Relaxed surfaces of TiNb2C2 (C2/c)

Miller indices refer to the conventional cell with roughly a = 5.4 Å, b = 9.5 Å, c = 5.4 Å, beta = 108.8°. A slab's termination, or an adsorbate's site, needn't be the most stable one. Unless it was free, the lattice is the bulk crystal's, which may come from another functional.

A (10-1) slab (20 C, 20 Nb and 10 Ti atoms), relaxed in r2SCAN:
50
Lattice="6.2411 0 0 0 9.4299 0 0 0 23.5854" pbc="T T F"
C 5.452 5.477 7.339
C 2.332 8.668 7.339
C 2.339 5.481 7.376
C 5.46 8.664 7.376
Ti 0.771 0.612 7.534
Nb 3.901 0.606 7.507
Nb 0.78 4.109 7.507
Ti 3.891 4.103 7.534
Nb 0.777 7.086 7.667
Nb 3.898 7.059 7.667
C 0.763 0.775 9.591
C 3.91 0.774 9.625
Nb 5.458 2.346 9.629
Nb 2.337 2.369 9.629
C 0.79 3.94 9.625
C 3.883 3.94 9.591
Ti 2.34 5.377 9.645
Nb 5.452 5.392 9.638
Nb 2.331 8.753 9.638
Ti 5.46 8.768 9.645
Nb 0.777 0.669 11.793
Ti 3.898 0.651 11.793
Nb 3.898 4.046 11.793
Ti 0.777 4.064 11.793
C 2.326 5.494 11.765
C 5.47 5.494 11.821
Nb 0.777 7.059 11.793
Nb 3.898 7.086 11.793
C 2.349 8.65 11.821
C 5.446 8.65 11.765
Nb 2.343 5.392 13.947
Ti 5.456 5.377 13.94
Ti 2.335 8.768 13.94
Nb 5.464 8.753 13.947
C 0.791 0.775 13.995
C 3.885 0.774 13.96
Nb 2.337 2.346 13.956
Nb 5.458 2.369 13.956
C 0.764 3.94 13.96
C 3.912 3.94 13.995
Nb 0.777 7.086 15.919
Nb 3.897 7.059 15.919
Ti 0.783 0.612 16.052
Nb 3.894 0.606 16.078
Nb 0.774 4.109 16.078
Ti 3.904 4.103 16.052
C 2.343 5.477 16.246
C 5.456 5.481 16.21
C 2.336 8.664 16.21
C 5.464 8.668 16.246

A (131) slab (20 C, 20 Nb and 10 Ti atoms), relaxed in r2SCAN:
50
Lattice="6.9965 0 0 2.7443 8.3137 0 0 0 23.8372" pbc="T T F"
C 7.25 1.107 7.38
C 3.09 2.471 7.409
C 8.561 5.226 7.36
C 4.413 6.586 7.381
Ti 3.573 4.578 7.521
Nb 2.258 0.419 7.626
Ti 1.099 3.097 7.592
Nb 6.45 5.874 7.644
Nb 2.428 7.28 7.576
Nb 5.164 1.835 7.674
Ti 7.295 1.055 9.624
Nb 8.627 5.227 9.602
C 5.195 1.722 9.725
Nb 3.071 2.505 9.746
C 7.984 3.112 9.718
C 6.551 5.931 9.712
Nb 4.417 6.558 9.737
C 9.333 7.322 9.689
Nb 6.003 3.781 9.792
Ti 7.342 7.956 9.784
Nb 5.152 1.765 11.825
Ti 6.491 5.927 11.793
C 3.134 2.457 11.947
Nb 8.033 3.16 11.95
C 5.902 3.849 11.937
C 4.481 6.562 11.9
Nb 9.346 7.251 11.887
C 7.248 7.954 11.89
Nb 2.486 0.333 12.012
Ti 3.892 4.484 12.044
Nb 4.379 6.63 14.045
C 2.443 0.375 14.112
Ti 3.04 2.455 14.053
C 1.05 3.089 14.148
Nb 5.965 3.853 14.1
C 3.831 4.48 14.125
C 9.395 7.299 14.119
Nb 7.311 7.906 14.091
Ti 7.339 1.042 14.213
Nb 1.756 5.184 14.236
Nb 2.474 0.263 16.163
Nb 5.381 1.679 16.211
Nb 3.933 4.538 16.194
Ti 9.284 7.315 16.245
Nb 7.955 3.132 16.261
Ti 6.809 5.833 16.316
C 7.292 7.941 16.428
C 0.388 0.99 16.457
C 5.969 3.825 16.456
C 1.821 5.185 16.477

A (11-1) slab (12 C, 12 Nb and 6 Ti atoms), relaxed in r2SCAN:
30
Lattice="5.4267 0 0 1.7921 5.9783 0 0 0 25.2559" pbc="T T F"
Ti 4.62 1.066 7.523
Nb 5.512 4.046 7.511
C 0.911 2.17 7.919
C 1.827 5.163 7.864
Nb 1.792 0.275 8.613
Nb 2.725 3.259 8.597
C 3.674 1.354 9.308
C 4.556 4.323 9.349
Ti 5.365 2.462 9.967
Nb 6.276 5.453 9.958
Nb 2.874 1.584 11.352
Ti 3.784 4.571 11.352
C 4.577 2.712 11.939
C 5.451 5.692 11.983
Nb 5.505 0.794 12.635
Nb 6.378 3.795 12.621
C 1.879 1.876 13.317
C 2.797 4.875 13.273
Ti 2.673 0.018 13.904
Nb 3.582 3.004 13.904
Ti 1.091 2.126 15.289
Nb 1.972 5.114 15.298
C 1.901 0.265 15.907
C 2.782 3.235 15.948
Nb 4.664 4.313 16.643
Nb 3.732 1.33 16.659
C 5.546 2.419 17.337
C 6.422 5.404 17.391
Nb 0.944 0.542 17.745
Ti 1.836 3.522 17.733
